Relaxed crystal structures

SbAs3Te6 (Cm), relaxed in HSEsol:
{"group": "Cm", "cell": {"a": 14.472, "b": 4.041, "c": 10.062, "beta": 95.68}, "sites": [["Sb", "2a", 0.205, 0, 0.145], ["As", "2a", 0.8013, 0, 0.8603], ["As", "2a", 0.6178, 0, 0.452], ["As", "2a", 0.3853, 0, 0.5702], ["Te", "2a", 0.0304, 0, 0.3083], ["Te", "2a", 0.9667, 0, 0.7212], ["Te", "2a", 0.782, 0, 0.3608], ["Te", "2a", 0.2258, 0, 0.6718], ["Te", "2a", 0.3803, 0, 0.0305], ["Te", "2a", 0.6277, 0, 0.9544]]}

Cd2Sb2AsCl (C2/c), relaxed in r2SCAN+rVV10:
{"group": "C2/c", "cell": {"a": 8.096, "b": 10.172, "c": 8.68, "beta": 103.42}, "sites": [["Cd", "8f", 0.2459, 0.157, 0.3011], ["Sb", "8f", 0.1562, 0.048, 0.9778], ["As", "4e", 0, 0.7939, 0.25], ["Cl", "4e", 0, 0.3334, 0.25]]}

K2SbAs (P21/c), relaxed in r2SCAN+rVV10:
{"group": "P2_1/c", "cell": {"a": 6.99, "b": 6.635, "c": 12.99, "beta": 116.23}, "sites": [["Sb", "4e", 0.3278, 0.8966, 0.2832], ["As", "4e", 0.3263, 0.1656, 0.1276], ["K", "4e", 0.2349, 0.3918, 0.3381], ["K", "4e", 0.2198, 0.6674, 0.0239]]}

Cd2SbAs2I (C2/c), relaxed in r2SCAN+rVV10:
{"group": "C2/c", "cell": {"a": 8.753, "b": 9.881, "c": 8.147, "beta": 100.24}, "sites": [["Cd", "8f", 0.2299, 0.1396, 0.2914], ["Sb", "4e", 0, 0.7777, 0.25], ["As", "8f", 0.123, 0.0453, 0.9765], ["I", "4e", 0, 0.3653, 0.25]]}

SbAsSe3 (P21/c), relaxed in r2SCAN+rVV10:
{"group": "P2_1/n", "cell": {"a": 12.597, "b": 10.125, "c": 4.326, "beta": 89.14}, "sites": [["Sb", "4e", 0.2517, 0.178, 0.9042], ["As", "4e", 0.4784, 0.3176, 0.3685], ["Se", "4e", 0.3975, 0.11, 0.4925], ["Se", "4e", 0.3435, 0.4035, 0.0222], ["Se", "4e", 0.1116, 0.2961, 0.5436]]}

Cd2Sb2AsI (C2/c), relaxed in r2SCAN+rVV10:
{"group": "C2/c", "cell": {"a": 8.567, "b": 10.114, "c": 8.665, "beta": 102.09}, "sites": [["Cd", "8f", 0.2513, 0.149, 0.2953], ["Sb", "8f", 0.1443, 0.0512, 0.972], ["As", "4e", 0, 0.7853, 0.25], ["I", "4e", 0, 0.3598, 0.25]]}
